Relaxed surfaces of Tm2FeC4 (Ibam)

Miller indices refer to the conventional cell with roughly a = 7.4 Å, b = 9.4 Å, c = 4.9 Å. A slab's termination, or an adsorbate's site, needn't be the most stable one. Unless it was free, the lattice is the bulk crystal's, which may come from another functional.

A (010) slab (48 C, 12 Fe and 24 Tm atoms), relaxed in r2SCAN:
84
Lattice="4.9349 0 0 0 14.8269 0 0 0 27.3971" pbc="T T F"
C 0 2.548 7.764
Tm 2.467 2.541 7.776
Tm 0 4.868 7.776
C 2.467 4.862 7.767
C 0 9.962 7.764
Tm 2.467 9.955 7.776
Tm 0 12.282 7.776
C 2.467 12.276 7.767
C 0 1.251 8.195
C 2.467 6.159 8.197
C 0 8.664 8.195
C 2.467 13.573 8.197
Fe 1.234 -0.001 8.992
Fe 3.701 -0.001 8.992
Fe 1.234 7.413 8.992
Fe 3.701 7.413 8.992
C 2.467 1.208 9.752
C 0 6.204 9.751
C 2.467 8.621 9.752
C 0 13.617 9.751
C 2.467 2.513 10.215
C 0 4.899 10.215
C 2.467 9.926 10.215
C 0 12.312 10.215
Tm 0 2.551 10.367
Tm 2.467 4.859 10.368
Tm 0 9.965 10.367
Tm 2.467 12.273 10.368
Tm 2.467 1.151 12.342
Tm 0 6.261 12.342
Tm 2.467 8.565 12.342
Tm 0 13.674 12.342
C 0 1.186 12.483
C 2.467 6.226 12.483
C 0 8.6 12.483
C 2.467 13.64 12.483
C 0 2.467 12.967
C 2.467 4.945 12.967
C 0 9.881 12.967
C 2.467 12.359 12.967
Fe 1.234 3.706 13.699
Fe 3.701 3.706 13.699
Fe 1.234 11.12 13.699
Fe 3.701 11.12 13.699
C 2.467 2.468 14.43
C 0 4.945 14.43
C 2.467 9.881 14.43
C 0 12.359 14.43
C 2.467 1.186 14.914
C 0 6.227 14.914
C 2.467 8.6 14.914
C 0 13.64 14.914
Tm 0 1.152 15.055
Tm 2.467 6.261 15.055
Tm 0 8.565 15.055
Tm 2.467 13.675 15.055
Tm 2.467 2.554 17.029
Tm 0 4.861 17.03
Tm 2.467 9.967 17.029
Tm 0 12.275 17.03
C 0 2.514 17.182
C 2.467 4.9 17.182
C 0 9.927 17.182
C 2.467 12.313 17.182
C 0 1.209 17.646
C 2.467 6.205 17.645
C 0 8.622 17.646
C 2.467 13.619 17.645
Fe 1.234 0 18.405
Fe 3.701 0 18.405
Fe 1.234 7.413 18.405
Fe 3.701 7.413 18.405
C 2.467 1.253 19.2
C 0 6.162 19.202
C 2.467 8.667 19.2
C 0 13.575 19.202
Tm 0 2.544 19.621
C 2.467 2.55 19.631
C 0 4.865 19.633
Tm 2.467 4.871 19.621
Tm 0 9.958 19.621
C 2.467 9.964 19.631
C 0 12.278 19.633
Tm 2.467 12.285 19.621
